Orthorhombic Pd5Zn3 from first principles

Pd5Zn3 was built from Pt5Zn3 (Cmmm; itself a constructed crystal) by replacing Pt by Pd.

We optimised the atoms and lattice with plane-wave PBEsol in VASP, keeping the symmetry. For comparison we relaxed it with the machine-learned potential MACE-MPA-0 and r2SCAN (VASP).

Computing times, on virtual CPUs of a shared AMD EPYC server
Method | k-points | One run
PBEsol (VASP) | 7×7×10 | 2.7 min on 1 CPU
r2SCAN (VASP) | 7×7×10 | 2.2 min on 8 CPUs
MACE-MPA-0 | n/a | under 1 s on 1 CPU
One run is the wall time to compute the 8-atom cell from scratch, at fixed geometry with those k-points, plus any analysis of its bands, orbitals and charges, which differs between methods.

The density of states is a broadened average over interpolated bands, and can be 20% or more from the value at the Fermi level itself.

{"space_group": "Cmmm (No. 65)", "abc_angstrom": [6.843, 8.122, 4.035], "angles": [90, 90, 90], "sites": [["Zn", "2b", 0, 0.5, 0], ["Zn", "4j", 0, 0.2273, 0.5], ["Pd", "2a", 0, 0, 0], ["Pd", "4e", 0.25, 0.25, 0], ["Pd", "4h", 0.2773, 0, 0.5]]}

Property | Method and value
Formation energy (eV/atom) | PBEsol gives −0.466, MACE-MPA-0 gives −0.475, r2SCAN gives −0.489
Volume per atom (Å³) | PBEsol gives 14.02, MACE-MPA-0 gives 14.83, r2SCAN gives 14.33
Bulk modulus (GPa) | MACE-MPA-0 gives 136
Density of states at E_F (states/eV per atom) | PBEsol gives 0.36, r2SCAN gives 0.31

It has no band gap in PBEsol, and the states at the Fermi level are mainly Pd d.

At 0 K, MACE-MPA-0 finds no imaginary vibration in a supercell of 64 atoms.